Relaxed point defects in HfSe4Ga2 (R3m)

Each is one defect in a periodic cell, named by the atoms that it adds and removes. Nearby atoms may have rearranged, and its site needn't be the most stable one. Unless it was free, the lattice is the bulk crystal's, which may come from another functional.

One Ga vacancy (Ga13Hf7Se28, charge -1), relaxed in r2SCAN+rVV10:
48
Lattice="-9.3833 3.2505 0 -1.8767 9.7515 0 -1.8767 -1.0835 -14.2186" pbc="T T T"
Se -3.748 -0.023 -12.676
Se -9.377 3.241 -12.689
Se -5.631 3.243 -12.681
Se -11.249 6.496 -12.675
Se -7.503 6.479 -12.672
Se -3.751 6.491 -12.689
Se -9.383 9.726 -12.686
Se -11.273 10.845 -9.571
Se -5.635 1.106 -9.521
Se -1.873 1.064 -9.532
Se -3.746 4.349 -9.534
Se -7.528 4.557 -9.062
Se -9.204 7.495 -9.076
Se -5.809 7.49 -9.054
Ga -9.417 3.204 -8.318
Ga -5.597 3.242 -8.319
Ga -1.919 3.222 -8.328
Ga -3.706 6.489 -8.311
Ga -9.418 9.804 -8.331
Ga -5.629 9.8 -8.308
Ga -7.536 6.503 -7.118
Ga -9.407 3.205 -5.899
Ga -1.913 3.221 -5.902
Ga -5.591 3.251 -5.897
Ga -3.7 6.502 -5.878
Ga -9.406 9.808 -5.903
Ga -5.621 9.79 -5.886
Se -7.522 4.565 -5.158
Se -9.19 7.493 -5.163
Se -5.797 7.491 -5.123
Se -1.857 1.072 -4.687
Se -3.73 4.347 -4.683
Se -7.509 10.863 -4.703
Se -11.244 10.846 -4.643
Se -3.734 2.156 -1.556
Se -9.371 5.412 -1.576
Se -5.623 5.412 -1.575
Se -1.862 5.396 -1.573
Se -7.491 8.659 -1.584
Se -3.752 8.655 -1.579
Se -9.373 11.92 -1.573
Hf -5.62 3.24 -0.018
Hf -1.861 3.238 -0.006
Hf -7.499 6.497 -0.019
Hf -3.748 6.494 -0.021
Hf -9.377 9.741 -0.026
Hf -5.622 9.733 -0.018
Hf -11.258 12.996 -0.023

One interstitial Ga atom (Ga15Hf7Se28, charge +1), relaxed in r2SCAN+rVV10:
50
Lattice="-9.3833 3.2505 0 -1.8767 9.7515 0 -1.8767 -1.0835 -14.2186" pbc="T T T"
Se -3.747 -0.005 -12.825
Se -9.383 3.236 -12.814
Se -5.629 3.243 -12.754
Se -11.257 6.485 -12.751
Se -7.503 6.477 -12.765
Se -3.765 6.492 -12.811
Se -9.382 9.743 -12.754
Ga -3.79 8.693 -11.059
Se -7.514 4.323 -9.452
Se -3.762 4.348 -9.453
Se -5.61 1.089 -9.442
Se -9.386 7.6 -9.445
Se -1.862 1.147 -9.308
Se -5.674 7.56 -9.32
Se -11.218 10.809 -9.336
Ga -5.629 3.251 -8.273
Ga -9.34 3.257 -8.217
Ga -1.884 3.364 -8.216
Ga -7.597 6.437 -8.228
Ga -3.755 6.454 -8.218
Ga -9.301 9.713 -8.223
Ga -5.66 9.773 -8.21
Ga -9.368 3.252 -5.807
Ga -5.63 3.254 -5.843
Ga -1.886 3.296 -5.802
Ga -7.544 6.482 -5.81
Ga -3.76 6.487 -5.806
Ga -9.367 9.746 -5.804
Ga -5.642 9.758 -5.804
Se -1.869 1.108 -4.701
Se -7.491 4.33 -4.661
Se -5.645 7.584 -4.695
Se -11.255 10.834 -4.683
Se -7.501 10.859 -4.665
Se -3.77 4.34 -4.649
Se -9.38 7.598 -4.641
Se -9.381 5.444 -1.683
Se -5.632 5.402 -1.654
Se -1.856 5.422 -1.658
Se -3.779 8.646 -1.684
Se -7.503 8.666 -1.651
Se -9.346 11.885 -1.675
Se -3.738 2.156 -1.646
Hf -9.369 3.246 -0.285
Hf -5.585 3.232 -0.117
Hf -1.875 3.287 -0.109
Hf -7.501 6.514 -0.113
Hf -3.768 6.477 -0.125
Hf -9.368 9.731 -0.088
Hf -5.646 9.733 -0.096

One interstitial Ga atom (Ga15Hf7Se28, charge +3), relaxed in r2SCAN+rVV10:
50
Lattice="-9.3833 3.2505 0 -1.8767 9.7515 0 -1.8767 -1.0835 -14.2186" pbc="T T T"
Hf -3.786 2.208 -14.217
Hf -7.417 8.68 -14.19
Hf -13.097 11.876 -14.209
Hf -9.364 5.403 -14.006
Se -3.706 0.013 -12.682
Se -5.657 3.257 -12.706
Se -3.741 6.477 -12.667
Se -9.382 9.699 -12.701
Se -9.368 3.192 -12.63
Se -11.286 6.506 -12.638
Se -7.459 6.505 -12.62
Se -7.517 4.283 -9.538
Se -9.454 7.626 -9.54
Se -5.573 7.63 -9.545
Se -5.646 1.096 -9.429
Se -1.888 1.102 -9.435
Se -3.763 4.344 -9.423
Se -11.266 10.85 -9.426
Ga -7.514 6.514 -8.602
Ga -9.39 3.269 -8.312
Ga -5.66 3.268 -8.309
Ga -1.871 3.258 -8.303
Ga -3.777 6.514 -8.305
Ga -9.396 9.737 -8.309
Ga -5.649 9.742 -8.312
Ga -7.497 6.52 -6.221
Ga -9.47 3.221 -5.866
Ga -1.905 3.183 -5.856
Ga -5.562 3.264 -5.867
Ga -3.694 6.454 -5.868
Ga -9.38 9.828 -5.863
Ga -5.68 9.807 -5.871
Se -7.518 4.468 -4.84
Se -9.274 7.537 -4.818
Se -5.713 7.537 -4.823
Se -1.905 1.056 -4.661
Se -3.717 4.332 -4.664
Se -11.256 10.841 -4.662
Se -7.517 10.884 -4.673
Ga -7.499 6.485 -3.086
Se -3.734 2.147 -1.552
Se -9.352 5.42 -1.556
Se -5.65 5.431 -1.569
Se -1.876 5.411 -1.581
Se -7.479 8.618 -1.565
Se -3.729 8.669 -1.565
Se -9.366 11.906 -1.582
Hf -5.63 3.172 -0.007
Hf -3.715 6.531 0.001
Hf -9.401 9.733 -0.02

One interstitial Ga atom (Ga15Hf7Se28, charge -1), relaxed in r2SCAN+rVV10:
50
Lattice="-9.3833 3.2505 0 -1.8767 9.7515 0 -1.8767 -1.0835 -14.2186" pbc="T T T"
Se -3.693 -0.021 -12.688
Se -9.323 3.221 -12.691
Se -5.565 3.214 -12.696
Se -11.196 6.459 -12.683
Se -7.438 6.468 -12.684
Se -3.685 6.471 -12.683
Se -9.314 9.731 -12.69
Se -7.464 4.251 -9.573
Se -3.709 4.373 -9.5
Se -5.484 7.643 -9.546
Se -9.399 7.663 -9.549
Se -11.216 10.879 -9.51
Se -5.547 1.11 -9.445
Se -1.819 1.103 -9.426
Ga -7.458 6.495 -8.587
Ga -9.331 3.276 -8.252
Ga -5.569 3.288 -8.328
Ga -11.198 6.516 -8.307
Ga -3.662 6.516 -8.323
Ga -9.33 9.803 -8.31
Ga -5.605 9.743 -8.242
Ga -7.282 8.02 -6.571
Ga -8.63 5.648 -6.507
Ga -5.601 3.317 -5.899
Ga -1.889 3.325 -5.882
Ga -3.735 6.529 -5.878
Ga -9.348 9.848 -5.881
Ga -9.316 3.079 -5.79
Ga -5.453 9.878 -5.786
Se -9.261 7.587 -4.809
Se -1.729 1.183 -4.653
Se -7.468 4.311 -4.723
Se -3.749 4.394 -4.682
Se -5.584 7.652 -4.745
Se -7.432 10.925 -4.724
Se -11.259 10.737 -4.571
Se -3.694 2.144 -1.575
Se -9.314 5.395 -1.574
Se -5.568 5.414 -1.578
Se -1.805 5.401 -1.576
Se -7.447 8.647 -1.58
Se -3.697 8.65 -1.574
Se -9.326 11.891 -1.566
Hf -5.57 3.236 -0.032
Hf -1.808 3.228 -0.035
Hf -7.446 6.477 -0.022
Hf -3.682 6.477 -0.018
Hf -9.313 9.719 -0.012
Hf -5.566 9.728 -0.023
Hf -11.201 12.974 -0.014

One interstitial Ga atom (Ga15Hf7Se28, charge +2, atomic moments summing to 0.7 μB), loosely relaxed in r2SCAN+rVV10:
50
Lattice="-9.3833 3.2505 0 -1.8767 9.7515 0 -1.8767 -1.0835 -14.2186" pbc="T T T"
Hf -7.501 2.092 -14.194
Hf -3.777 2.182 -14.18
Hf -5.578 5.437 -14.198
Hf -11.275 8.667 -14.201
Hf -7.441 8.679 -14.156
Hf -13.118 11.869 -14.17
Hf -9.376 5.398 -14.008
Se -5.634 3.242 -12.67
Se -3.719 0.002 -12.634
Se -9.372 3.197 -12.612
Se -11.273 6.512 -12.619
Se -7.464 6.494 -12.612
Se -3.734 6.476 -12.618
Se -9.386 9.706 -12.645
Se -5.644 1.092 -9.491
Se -1.889 1.109 -9.485
Se -7.518 4.298 -9.533
Se -3.764 4.345 -9.472
Se -9.441 7.626 -9.543
Se -5.585 7.623 -9.549
Se -11.269 10.846 -9.477
Ga -7.515 6.517 -8.559
Ga -9.407 3.259 -8.345
Ga -5.645 3.252 -8.343
Ga -1.88 3.26 -8.329
Ga -3.766 6.507 -8.335
Ga -9.394 9.757 -8.337
Ga -5.648 9.759 -8.348
Ga -7.504 6.521 -6.174
Ga -9.47 3.222 -5.909
Ga -1.911 3.2 -5.887
Ga -5.566 3.25 -5.908
Ga -3.699 6.463 -5.904
Ga -9.377 9.826 -5.898
Ga -5.663 9.817 -5.912
Se -7.519 4.411 -4.874
Se -5.673 7.571 -4.854
Se -9.322 7.569 -4.84
Se -1.898 1.07 -4.691
Se -3.732 4.338 -4.694
Se -11.257 10.844 -4.699
Se -7.51 10.877 -4.698
Ga -7.488 6.478 -3.063
Se -1.864 5.396 -1.552
Se -3.73 2.153 -1.529
Se -9.368 5.389 -1.51
Se -5.617 5.408 -1.498
Se -7.476 8.66 -1.503
Se -3.738 8.674 -1.533
Se -9.378 11.911 -1.548

One interstitial Hf atom (Ga14Hf8Se28, charge +2), loosely relaxed in r2SCAN+rVV10:
50
Lattice="-9.3833 3.2505 0 -1.8767 9.7515 0 -1.8767 -1.0835 -14.2186" pbc="T T T"
Hf -7.539 2.063 -14.19
Hf -3.829 2.218 -14.185
Hf -13.092 11.896 -14.216
Hf -9.382 5.408 -14.114
Se -3.704 0 -12.684
Se -5.658 3.26 -12.69
Se -11.258 6.493 -12.684
Se -3.712 6.489 -12.653
Se -9.354 9.687 -12.7
Se -9.339 3.221 -12.626
Se -7.453 6.47 -12.625
Se -5.643 1.091 -9.471
Se -1.894 1.099 -9.455
Se -7.515 4.296 -9.505
Se -3.759 4.336 -9.453
Se -9.439 7.624 -9.512
Se -5.593 7.617 -9.507
Se -11.271 10.847 -9.442
Ga -7.521 6.51 -8.531
Ga -5.641 3.247 -8.318
Ga -9.402 3.263 -8.316
Ga -1.879 3.253 -8.309
Ga -3.768 6.497 -8.312
Ga -9.389 9.758 -8.317
Ga -5.654 9.756 -8.318
Ga -7.518 6.503 -6.131
Ga -9.484 3.214 -5.884
Ga -5.538 3.245 -5.883
Ga -1.923 3.177 -5.873
Ga -3.674 6.424 -5.883
Ga -5.685 9.829 -5.881
Ga -9.363 9.866 -5.886
Se -7.52 4.391 -4.803
Se -9.344 7.59 -4.781
Se -5.669 7.563 -4.807
Se -1.904 1.063 -4.659
Se -11.258 10.837 -4.67
Se -3.723 4.324 -4.647
Se -7.513 10.882 -4.646
Hf -7.522 6.509 -2.986
Se -9.383 5.356 -1.6
Se -5.597 5.406 -1.614
Se -1.874 5.424 -1.588
Se -7.446 8.71 -1.604
Se -3.731 8.654 -1.594
Se -9.38 11.901 -1.587
Se -3.749 2.188 -1.547
Hf -3.705 6.569 -0.002
Hf -9.425 9.738 0
Hf -5.528 9.744 0.001

One interstitial Hf atom (Ga14Hf8Se28, charge +4), relaxed in r2SCAN+rVV10:
50
Lattice="-9.3833 3.2505 0 -1.8767 9.7515 0 -1.8767 -1.0835 -14.2186" pbc="T T T"
Hf -7.536 8.607 -14.216
Se -3.703 -0.032 -12.658
Se -9.435 3.211 -12.659
Se -5.638 3.246 -12.671
Se -3.772 6.548 -12.655
Se -9.371 9.733 -12.653
Se -11.269 6.502 -12.65
Se -7.527 6.464 -12.647
Hf -3.763 8.66 -11.008
Se -5.613 1.102 -9.568
Se -7.5 4.326 -9.561
Se -3.778 4.348 -9.566
Se -9.391 7.599 -9.585
Se -1.863 1.083 -9.474
Se -5.623 7.604 -9.451
Se -11.272 10.835 -9.47
Ga -5.631 3.247 -8.343
Ga -9.301 3.278 -8.269
Ga -1.899 3.432 -8.316
Ga -7.668 6.404 -8.315
Ga -3.765 6.41 -8.255
Ga -9.209 9.676 -8.306
Ga -5.693 9.82 -8.261
Ga -1.876 3.25 -5.875
Ga -5.613 3.253 -5.91
Ga -7.501 6.505 -5.878
Ga -9.372 9.76 -5.866
Ga -9.368 3.253 -5.836
Ga -3.747 6.493 -5.821
Ga -5.626 9.765 -5.83
Se -7.476 4.346 -4.75
Se -9.376 7.592 -4.752
Se -1.857 1.101 -4.74
Se -3.742 4.324 -4.727
Se -5.631 7.592 -4.742
Se -11.238 10.84 -4.736
Se -7.502 10.859 -4.731
Se -9.387 5.46 -1.597
Se -3.796 8.634 -1.597
Se -7.506 8.669 -1.562
Se -9.342 11.89 -1.588
Se -3.705 2.124 -1.521
Se -5.679 5.38 -1.541
Se -1.874 5.471 -1.531
Hf -9.389 3.243 -0.259
Hf -5.559 3.18 -0.026
Hf -1.862 3.347 -0.026
Hf -7.539 6.536 -0.019
Hf -3.857 6.461 -0.03
Hf -9.341 9.741 -0.002

One interstitial Hf atom (Ga14Hf8Se28, charge +3, atomic moments summing to 0.6 μB), relaxed in r2SCAN+rVV10:
50
Lattice="-9.3833 3.2505 0 -1.8767 9.7515 0 -1.8767 -1.0835 -14.2186" pbc="T T T"
Hf -7.525 2.05 -14.189
Hf -3.828 2.229 -14.183
Hf -11.295 8.653 -14.215
Hf -7.393 8.686 -14.2
Hf -13.092 11.884 -14.209
Hf -9.378 5.404 -14.04
Se -3.694 0.015 -12.681
Se -5.667 3.264 -12.688
Se -11.271 6.497 -12.656
Se -3.718 6.492 -12.655
Se -9.364 9.68 -12.69
Se -9.348 3.207 -12.626
Se -7.451 6.488 -12.637
Se -5.643 1.092 -9.483
Se -1.895 1.101 -9.456
Se -7.516 4.289 -9.514
Se -3.759 4.337 -9.461
Se -9.444 7.626 -9.521
Se -5.587 7.621 -9.515
Se -11.272 10.847 -9.451
Ga -7.521 6.51 -8.566
Ga -5.638 3.246 -8.329
Ga -9.405 3.261 -8.326
Ga -1.881 3.255 -8.315
Ga -3.766 6.495 -8.321
Ga -9.388 9.762 -8.328
Ga -5.658 9.759 -8.327
Ga -7.525 6.504 -6.164
Ga -9.496 3.209 -5.887
Ga -5.53 3.243 -5.886
Ga -1.932 3.172 -5.869
Ga -3.667 6.421 -5.885
Ga -5.694 9.838 -5.882
Ga -9.366 9.87 -5.889
Se -7.52 4.399 -4.808
Se -9.337 7.58 -4.779
Se -5.679 7.556 -4.81
Se -1.909 1.056 -4.654
Se -11.259 10.838 -4.664
Se -3.723 4.327 -4.639
Se -7.52 10.885 -4.641
Hf -7.508 6.501 -3.044
Se -9.369 5.393 -1.59
Se -5.619 5.414 -1.587
Se -1.867 5.418 -1.585
Se -7.454 8.672 -1.584
Se -3.726 8.664 -1.575
Se -9.373 11.898 -1.574
Se -3.737 2.177 -1.545
Hf -3.694 6.551 -0.001

One interstitial Se atom (Ga14Hf7Se29, charge +2), relaxed in r2SCAN+rVV10:
50
Lattice="-9.3833 3.2505 0 -1.8767 9.7515 0 -1.8767 -1.0835 -14.2186" pbc="T T T"
Hf -7.494 2.106 -14.199
Se -3.754 -0.047 -12.7
Se -9.387 3.192 -12.664
Se -5.618 3.199 -12.666
Se -11.266 6.45 -12.685
Se -7.529 6.433 -12.723
Se -3.752 6.447 -12.683
Se -9.374 9.687 -12.664
Se -5.835 7.468 -10.106
Se -1.73 1.231 -9.703
Se -11.129 10.969 -9.562
Se -5.638 1.131 -9.479
Se -7.478 4.388 -9.499
Se -9.361 7.606 -9.475
Se -3.732 4.365 -9.426
Ga -5.501 9.64 -9.118
Ga -3.835 6.712 -9.042
Ga -5.655 3.304 -8.305
Ga -9.388 3.356 -8.314
Ga -11.22 6.516 -8.31
Ga -7.419 6.56 -8.346
Ga -9.374 9.731 -8.306
Se -4.551 8.452 -7.116
Ga -5.645 3.305 -5.902
Ga -1.827 3.268 -5.89
Ga -9.371 3.362 -5.872
Ga -9.365 9.74 -5.892
Ga -7.406 6.565 -5.846
Ga -3.822 6.727 -5.2
Ga -5.49 9.632 -5.137
Se -3.723 4.383 -4.793
Se -7.461 4.388 -4.7
Se -9.352 7.611 -4.73
Se -7.491 10.881 -4.739
Se -11.12 10.969 -4.635
Se -1.734 1.227 -4.511
Se -5.805 7.476 -4.097
Se -3.754 2.125 -1.572
Se -9.372 5.371 -1.568
Se -1.868 5.379 -1.577
Se -7.522 8.623 -1.556
Se -3.735 8.623 -1.562
Se -9.362 11.869 -1.559
Se -5.624 5.337 -1.541
Hf -1.87 3.217 -0.028
Hf -7.515 6.439 -0.016
Hf -3.755 6.437 -0.019
Hf -9.38 9.709 -0.003
Hf -5.631 9.701 -0.027
Hf -11.235 12.96 -0.02

Ga in place of one Hf atom (Ga15Hf6Se28, charge -1), loosely relaxed in r2SCAN+rVV10:
49
Lattice="-9.3833 3.2505 0 -1.8767 9.7515 0 -1.8767 -1.0835 -14.2186" pbc="T T T"
Hf -5.594 5.446 -14.204
Hf -7.492 8.637 -14.199
Se -3.69 -0.056 -12.7
Se -9.398 3.218 -12.71
Se -5.645 3.221 -12.704
Se -11.258 6.489 -12.689
Se -7.532 6.465 -12.672
Se -3.741 6.492 -12.674
Se -9.379 9.734 -12.684
Se -5.641 1.093 -9.481
Se -1.886 1.096 -9.475
Se -7.517 4.341 -9.47
Se -3.761 4.343 -9.474
Se -9.391 7.6 -9.473
Se -5.643 7.595 -9.473
Se -11.266 10.849 -9.475
Ga -5.64 3.249 -8.314
Ga -9.4 3.255 -8.309
Ga -1.883 3.255 -8.311
Ga -7.52 6.501 -8.313
Ga -3.764 6.506 -8.318
Ga -9.394 9.76 -8.309
Ga -5.645 9.758 -8.316
Ga -1.876 3.25 -5.882
Ga -9.386 3.254 -5.879
Ga -5.633 3.255 -5.886
Ga -7.504 6.507 -5.886
Ga -3.753 6.504 -5.889
Ga -9.388 9.757 -5.88
Ga -5.633 9.763 -5.887
Se -1.876 1.093 -4.72
Se -7.503 4.347 -4.726
Se -3.749 4.344 -4.729
Se -9.378 7.593 -4.725
Se -5.623 7.601 -4.732
Se -11.26 10.845 -4.721
Se -7.506 10.849 -4.722
Se -3.751 2.154 -1.556
Se -9.391 5.384 -1.566
Se -5.605 5.419 -1.571
Se -1.872 5.395 -1.549
Se -7.49 8.657 -1.548
Se -3.732 8.672 -1.528
Se -9.448 11.939 -1.547
Hf -1.854 3.199 -0.005
Hf -5.646 3.252 -0.049
Hf -7.541 6.445 -0.038
Ga -1.874 9.74 -0.004
Hf -9.393 9.777 -0.02

Ga in place of one Se atom (Ga15Hf7Se27, charge +1), loosely relaxed in r2SCAN+rVV10:
49
Lattice="-9.3833 3.2505 0 -1.8767 9.7515 0 -1.8767 -1.0835 -14.2186" pbc="T T T"
Hf -9.459 5.304 -14.163
Hf -5.719 5.323 -14.197
Hf -7.584 8.566 -14.201
Hf -3.802 8.566 -14.206
Hf -7.574 2.092 -14.15
Hf -3.832 2.115 -14.112
Hf -11.312 8.59 -14.11
Se -9.468 3.157 -12.616
Se -5.708 3.166 -12.592
Se -11.326 6.405 -12.59
Se -7.577 6.401 -12.624
Se -3.887 6.44 -12.568
Se -9.435 9.665 -12.609
Se -3.819 -0.202 -12.534
Ga -5.806 7.671 -10.251
Se -7.435 4.256 -9.561
Se -1.829 1.243 -9.517
Se -3.827 4.63 -9.453
Se -9.462 7.644 -9.514
Se -11.158 10.935 -9.521
Se -5.392 0.928 -9.426
Ga -7.469 6.524 -8.617
Ga -5.533 3.245 -8.365
Ga -9.335 3.346 -8.375
Ga -1.963 3.399 -8.331
Ga -3.775 6.97 -8.311
Ga -5.23 9.552 -8.281
Ga -9.289 9.792 -8.349
Ga -7.385 6.587 -6.063
Ga -9.349 3.321 -5.94
Ga -5.564 3.269 -5.93
Ga -1.875 3.308 -5.912
Ga -3.717 6.608 -5.863
Ga -9.338 9.811 -5.925
Ga -5.536 9.765 -5.843
Se -7.442 4.436 -4.868
Se -9.295 7.606 -4.867
Se -3.719 4.423 -4.754
Se -7.437 10.879 -4.759
Se -1.801 1.164 -4.722
Se -5.619 7.612 -4.695
Se -11.184 10.924 -4.74
Se -3.796 2.083 -1.467
Se -9.482 5.333 -1.471
Se -5.704 5.322 -1.518
Se -1.924 5.32 -1.466
Se -7.607 8.58 -1.482
Se -3.817 8.573 -1.529
Se -9.44 11.805 -1.495

Ga in place of one Se atom (Ga15Hf7Se27, charge +3), relaxed in r2SCAN+rVV10:
49
Lattice="-9.3833 3.2505 0 -1.8767 9.7515 0 -1.8767 -1.0835 -14.2186" pbc="T T T"
Hf -7.528 2.171 -14.167
Hf -3.794 2.241 -14.156
Hf -9.466 5.377 -14.164
Hf -11.221 8.66 -14.154
Se -3.779 -0.055 -12.583
Se -9.422 3.239 -12.626
Se -5.663 3.278 -12.622
Se -11.29 6.507 -12.591
Se -7.5 6.526 -12.606
Se -3.837 6.54 -12.587
Se -9.392 9.751 -12.615
Ga -5.684 7.565 -10.873
Se -5.644 1.06 -9.525
Se -1.95 1.082 -9.518
Se -7.48 4.337 -9.518
Se -3.791 4.406 -9.525
Se -9.357 7.597 -9.527
Se -11.331 10.839 -9.517
Ga -9.419 3.27 -8.357
Ga -1.883 3.276 -8.359
Ga -5.626 3.252 -8.335
Ga -7.496 6.495 -8.341
Ga -9.4 9.744 -8.342
Ga -3.613 6.416 -8.2
Ga -5.675 9.892 -8.232
Ga -5.608 3.243 -5.904
Ga -9.385 3.254 -5.928
Ga -1.889 3.258 -5.925
Ga -9.4 9.763 -5.909
Ga -7.44 6.54 -5.847
Ga -5.64 9.698 -5.773
Ga -3.782 6.53 -5.747
Se -1.868 1.101 -4.775
Se -7.496 4.351 -4.796
Se -9.375 7.583 -4.795
Se -3.738 4.331 -4.725
Se -7.52 10.84 -4.74
Se -11.239 10.866 -4.727
Se -5.634 7.587 -4.602
Se -3.742 2.201 -1.51
Se -9.429 5.439 -1.505
Se -5.688 5.43 -1.506
Se -1.869 5.433 -1.498
Se -7.535 8.661 -1.492
Se -3.777 8.682 -1.547
Se -9.403 11.901 -1.511
Hf -0.01 0.006 -0.027
Hf -3.797 6.498 -0.026
Hf -5.656 9.789 -0.015

Ga in place of one Se atom (Ga15Hf7Se27, charge -1), relaxed in r2SCAN+rVV10:
49
Lattice="-9.3833 3.2505 0 -1.8767 9.7515 0 -1.8767 -1.0835 -14.2186" pbc="T T T"
Hf -3.747 2.154 -14.194
Hf -9.378 5.402 -14.197
Hf -11.253 8.648 -14.202
Se -9.381 3.227 -12.669
Se -5.636 3.23 -12.667
Se -11.253 6.482 -12.651
Se -3.761 6.483 -12.652
Se -9.376 9.736 -12.675
Se -3.753 -0.034 -12.644
Se -7.492 6.482 -12.641
Se -1.805 1.142 -9.514
Se -5.636 1.187 -9.496
Se -3.762 4.238 -9.503
Se -7.591 4.295 -9.526
Se -9.492 7.646 -9.505
Se -11.178 10.811 -9.482
Ga -5.627 7.594 -9.094
Ga -7.604 6.485 -8.481
Ga -3.68 6.425 -8.441
Ga -5.608 9.856 -8.432
Ga -9.411 3.21 -8.33
Ga -5.696 3.314 -8.325
Ga -1.893 3.251 -8.298
Ga -9.315 9.766 -8.322
Ga -7.576 6.478 -6.02
Ga -3.703 6.454 -5.987
Ga -5.612 9.844 -5.984
Ga -9.399 3.254 -5.896
Ga -5.652 3.273 -5.892
Ga -1.884 3.252 -5.87
Ga -9.361 9.754 -5.893
Se -5.631 7.599 -4.91
Se -1.859 1.098 -4.698
Se -3.766 4.334 -4.713
Se -7.527 4.355 -4.737
Se -9.38 7.6 -4.727
Se -11.252 10.839 -4.745
Se -7.495 10.863 -4.728
Se -5.631 5.418 -1.553
Se -3.747 8.649 -1.563
Se -3.731 2.153 -1.538
Se -9.376 5.406 -1.534
Se -1.865 5.402 -1.538
Se -7.496 8.65 -1.544
Se -9.379 11.892 -1.548
Hf -5.628 3.24 -0.007
Hf -3.751 6.485 -0.005
Hf -5.624 9.727 -0.002
Hf -1.876 9.737 -0.004

Hf in place of one Ga atom (Ga13Hf8Se28, charge +1), loosely relaxed in r2SCAN+rVV10:
49
Lattice="-9.3833 3.2505 0 -1.8767 9.7515 0 -1.8767 -1.0835 -14.2186" pbc="T T T"
Hf -9.377 5.415 -14.211
Hf -5.602 5.419 -14.209
Hf -7.49 8.687 -14.209
Se -3.737 0.009 -12.663
Se -5.616 3.248 -12.661
Se -9.376 3.251 -12.654
Se -11.249 6.506 -12.66
Se -3.736 6.509 -12.662
Se -9.376 9.767 -12.668
Se -7.497 6.502 -12.649
Se -7.533 4.156 -9.565
Se -5.48 7.746 -9.552
Se -9.58 7.766 -9.58
Se -5.63 1.131 -9.481
Se -1.881 1.16 -9.471
Se -3.791 4.378 -9.481
Se -11.279 10.871 -9.461
Hf -7.54 6.535 -8.795
Ga -5.584 3.252 -8.255
Ga -1.947 3.287 -8.264
Ga -9.389 9.879 -8.251
Ga -5.644 9.889 -8.256
Ga -9.477 3.254 -8.249
Ga -3.697 6.488 -8.247
Ga -7.519 6.548 -6.028
Ga -9.381 3.301 -5.82
Ga -5.643 3.298 -5.822
Ga -1.884 3.31 -5.828
Ga -3.772 6.553 -5.816
Ga -9.39 9.783 -5.819
Ga -5.63 9.792 -5.825
Se -1.879 1.142 -4.691
Se -7.509 4.423 -4.732
Se -3.755 4.388 -4.681
Se -9.362 7.614 -4.726
Se -5.668 7.622 -4.731
Se -11.262 10.886 -4.686
Se -7.505 10.887 -4.689
Se -9.366 5.429 -1.554
Se -1.855 5.426 -1.555
Se -9.365 11.929 -1.554
Se -3.735 2.182 -1.542
Se -5.609 5.44 -1.544
Se -7.48 8.672 -1.537
Se -3.739 8.672 -1.537
Hf -9.364 3.261 -0.003
Hf -5.619 3.27 -0.002
Hf -1.856 3.262 0
Hf -9.366 9.758 -0.004

Hf in place of one Ga atom (Ga13Hf8Se28, charge +3), loosely relaxed in r2SCAN+rVV10:
49
Lattice="-9.3833 3.2505 0 -1.8767 9.7515 0 -1.8767 -1.0835 -14.2186" pbc="T T T"
Hf -7.494 2.224 -14.207
Hf -3.717 2.193 -14.164
Hf -11.184 8.697 -14.206
Hf -13.115 11.906 -14.21
Se -3.738 0.008 -12.655
Se -9.367 3.284 -12.668
Se -5.602 3.293 -12.658
Se -7.464 6.524 -12.681
Se -3.721 6.509 -12.661
Se -9.343 9.781 -12.664
Se -11.207 6.511 -12.649
Hf -7.559 6.524 -10.125
Se -5.637 1.133 -9.513
Se -1.938 1.12 -9.519
Se -3.8 4.349 -9.511
Se -11.304 10.854 -9.49
Se -7.571 4.151 -9.444
Se -9.594 7.734 -9.392
Se -5.595 7.637 -9.15
Ga -9.569 3.225 -8.28
Ga -2.01 3.201 -8.277
Ga -5.578 3.252 -8.277
Ga -9.385 9.939 -8.277
Ga -3.621 6.401 -8.238
Ga -5.694 9.931 -8.239
Ga -1.946 3.247 -5.85
Ga -9.483 3.27 -5.858
Ga -9.375 9.897 -5.856
Ga -5.589 3.265 -5.844
Ga -3.675 6.476 -5.821
Ga -5.651 9.876 -5.82
Ga -7.509 6.559 -5.177
Se -7.527 4.276 -4.698
Se -9.485 7.706 -4.713
Se -5.519 7.684 -4.693
Se -1.881 1.144 -4.638
Se -3.762 4.36 -4.635
Se -11.254 10.898 -4.65
Se -7.511 10.888 -4.628
Se -3.706 2.235 -1.558
Se -9.385 5.428 -1.572
Se -1.8 5.423 -1.568
Se -5.596 5.467 -1.539
Se -7.45 8.686 -1.545
Se -3.734 8.682 -1.543
Se -9.346 11.943 -1.541
Hf -7.569 6.475 -0.061
Hf -3.62 6.474 -0.066
Hf -5.594 9.882 -0.066

Hf in place of one Se atom (Ga14Hf8Se27, charge +2), loosely relaxed in r2SCAN+rVV10:
49
Lattice="-9.3833 3.2505 0 -1.8767 9.7515 0 -1.8767 -1.0835 -14.2186" pbc="T T T"
Hf -7.473 2.167 -14.151
Hf -3.76 2.265 -14.18
Hf -5.629 5.417 -14.19
Hf -11.124 8.625 -14.179
Hf -9.392 5.365 -14.101
Hf -7.473 8.693 -14.139
Se -9.375 3.217 -12.57
Se -5.619 3.25 -12.603
Se -11.244 6.515 -12.596
Se -9.373 9.745 -12.583
Se -3.722 0.036 -12.541
Se -3.79 6.521 -12.473
Se -7.466 6.495 -12.436
Hf -5.583 7.699 -10.983
Se -5.557 0.85 -9.488
Se -1.989 1.054 -9.467
Se -7.487 4.231 -9.53
Se -3.872 4.471 -9.499
Se -9.455 7.552 -9.52
Se -11.3 10.857 -9.502
Ga -7.246 6.601 -8.688
Ga -5.622 3.16 -8.377
Ga -9.407 3.269 -8.358
Ga -4.015 6.782 -8.442
Ga -1.978 3.326 -8.347
Ga -9.43 9.686 -8.35
Ga -5.56 9.54 -8.227
Ga -7.434 6.523 -6.15
Ga -3.847 6.564 -5.979
Ga -5.636 3.2 -5.947
Ga -1.916 3.245 -5.918
Ga -9.396 3.253 -5.937
Ga -9.421 9.733 -5.927
Ga -5.642 9.65 -5.78
Se -7.501 4.387 -4.886
Se -9.337 7.528 -4.879
Se -1.881 1.088 -4.761
Se -3.785 4.381 -4.833
Se -11.302 10.829 -4.805
Se -7.531 10.812 -4.757
Se -5.684 7.517 -4.667
Se -3.721 2.161 -1.493
Se -9.38 5.433 -1.479
Se -5.627 5.461 -1.467
Se -1.851 5.482 -1.482
Se -7.454 8.635 -1.468
Se -3.738 8.692 -1.466
Se -9.38 11.892 -1.502
Hf -9.29 3.279 -0.004
